Relaxed structures from a DFT study of In on Ge's site at the extrinsic stacking fault on (111) in Ge (Fd-3m)

They can include metastable forms, forms that only their symmetry keeps from distorting, and reference structures, such as a clean host or a free molecule. Many lattices were held, and may come from another functional. Learned potentials proposed many of the starting structures, and made any amorphous part.

A periodic cell with the fault and a point defect at one site (167 Ge and 1 In atoms, charge -1), relaxed in r2SCAN:
168
Lattice="12.0491 -6.9566 0 0 13.9131 0 0 0 22.9983" pbc="T T T"
Ge 6.023 -3.478 2.434
Ge 10.047 -3.487 2.43
Ge 4.007 -0.001 2.43
Ge 8.033 0 2.438
Ge 2.003 3.47 2.429
Ge 6.027 3.479 2.434
Ge 10.046 3.487 2.429
Ge 0.001 6.954 2.434
Ge 4.017 6.956 2.438
Ge 8.043 6.955 2.43
Ge 2.004 10.443 2.43
Ge 0.001 0 2.541
Ge 8.034 -4.638 3.25
Ge 4.017 2.318 3.25
Ge 0.001 9.276 3.25
Ge 2.009 -1.159 3.293
Ge 6.019 -1.156 3.251
Ge 10.043 -1.167 3.251
Ge 0.001 2.319 3.293
Ge 8.04 2.323 3.251
Ge 2.009 5.79 3.251
Ge 6.033 5.8 3.251
Ge 10.043 5.797 3.293
Ge 4.011 9.28 3.251
Ge 8.035 -4.64 5.71
Ge 2.029 -1.172 5.738
Ge 6.025 -1.162 5.712
Ge 10.043 -1.159 5.712
Ge 0.001 2.342 5.738
Ge 4.015 2.317 5.71
Ge 8.031 2.319 5.712
Ge 2.007 5.797 5.712
Ge 6.025 5.794 5.712
Ge 10.021 5.784 5.738
Ge 0 9.276 5.71
Ge 4.018 9.276 5.712
Ge 10.043 -5.798 6.539
Ge 8.035 -2.319 6.534
Ge 2.008 1.158 6.539
Ge 6.025 1.158 6.534
Ge 10.041 1.16 6.534
Ge 4.016 4.637 6.534
Ge 2.01 8.117 6.534
Ge 6.027 8.114 6.534
Ge 0.001 11.595 6.539
Ge 4.03 -2.326 6.559
Ge 8.021 4.63 6.559
Ge 0.001 4.652 6.559
Ge 10.04 -5.796 9.018
Ge 4.024 -2.323 9.032
Ge 8.034 -2.32 9.014
Ge 2.011 1.16 9.018
Ge 6.025 1.159 9.015
Ge 10.042 1.16 9.014
Ge 0.001 4.646 9.032
Ge 4.017 4.637 9.015
Ge 8.026 4.633 9.032
Ge 2.008 8.116 9.015
Ge 6.026 8.116 9.015
Ge 0.001 11.592 9.018
Ge 8.032 -4.638 9.842
Ge 2.009 -1.161 9.841
Ge 6.029 -1.158 9.843
Ge 10.036 -1.158 9.843
Ge 0 2.319 9.841
Ge 4.018 2.319 9.842
Ge 8.033 2.313 9.843
Ge 2.013 5.799 9.843
Ge 6.02 5.799 9.843
Ge 10.04 5.796 9.841
Ge 0 9.273 9.842
Ge 4.016 9.269 9.843
Ge 8.032 -4.636 12.296
Ge 2.009 -1.159 12.294
Ge 6.028 -1.155 12.294
Ge 10.038 -1.16 12.294
Ge 0.001 2.318 12.294
Ge 4.02 2.32 12.296
Ge 8.037 2.316 12.294
Ge 2.014 5.797 12.294
Ge 6.024 5.802 12.294
Ge 10.044 5.798 12.293
Ge 0.002 9.273 12.296
Ge 4.015 9.272 12.294
Ge 6.019 -3.475 13.11
Ge 10.042 -3.479 13.117
Ge 0.001 0 13.122
Ge 4.017 0 13.117
Ge 8.033 0 13.125
Ge 2.008 3.478 13.117
Ge 6.031 3.482 13.11
Ge 10.042 3.478 13.117
Ge 0 6.949 13.11
Ge 4.017 6.956 13.125
Ge 8.034 6.956 13.117
Ge 2.009 10.435 13.117
Ge 6.014 -3.472 15.585
Ge 10.04 -3.481 15.597
Ge 0.001 0 15.603
Ge 4.015 0.002 15.597
Ge 8.033 0 15.603
Ge 2.009 3.476 15.597
Ge 6.036 3.485 15.585
Ge 10.044 3.479 15.596
Ge 0 6.944 15.585
Ge 4.017 6.957 15.603
Ge 8.035 6.958 15.596
Ge 2.006 10.435 15.597
Ge 8.019 -4.629 16.401
Ge 2.009 -1.159 16.43
Ge 6.022 -1.157 16.422
Ge 10.041 -1.163 16.422
Ge 0.001 2.319 16.43
Ge 4.032 2.328 16.401
Ge 8.037 2.321 16.422
Ge 2.009 5.794 16.422
Ge 6.029 5.8 16.422
Ge 10.042 5.798 16.429
Ge 0.001 9.259 16.401
Ge 4.014 9.278 16.422
Ge 8.018 -4.63 18.85
Ge 4.031 2.327 18.85
Ge 0 9.259 18.85
Ge 2.002 -1.156 18.89
Ge 6.022 -1.156 18.882
Ge 10.04 -1.163 18.882
Ge 0 2.312 18.89
Ge 8.037 2.32 18.882
Ge 2.009 5.793 18.882
Ge 6.028 5.8 18.881
Ge 10.047 5.801 18.89
Ge 4.013 9.277 18.882
Ge 10.009 -5.778 19.685
Ge 4.013 -2.316 19.702
Ge 8.028 -2.319 19.698
Ge 2.041 1.178 19.686
Ge 6.027 1.165 19.698
Ge 10.044 1.155 19.697
Ge 0.001 4.634 19.702
Ge 4.022 4.638 19.698
Ge 8.037 4.64 19.702
Ge 2.006 8.112 19.698
Ge 6.023 8.121 19.697
Ge 0.001 11.557 19.685
Ge 9.96 -5.75 22.123
Ge 2.089 1.206 22.124
Ge 0 11.501 22.123
Ge 4.004 -2.311 22.164
Ge 8.014 -2.3 22.161
Ge 10.034 1.133 22.161
Ge 6.051 1.166 22.161
Ge 0.001 4.623 22.164
Ge 8.046 4.645 22.163
Ge 4.036 4.657 22.161
Ge 2.016 8.09 22.161
Ge 5.998 8.122 22.161
Ge 6.015 -3.472 22.971
Ge 10.009 -3.464 22.961
In 0 0 22.977
Ge 4.046 0.022 22.961
Ge 8.034 0 22.974
Ge 10.046 3.443 22.961
Ge 2.042 3.493 22.961
Ge 6.036 3.485 22.97
Ge 0.001 6.945 22.97
Ge 4.017 6.957 22.974
Ge 8.004 6.978 22.961
Ge 2.005 10.4 22.961
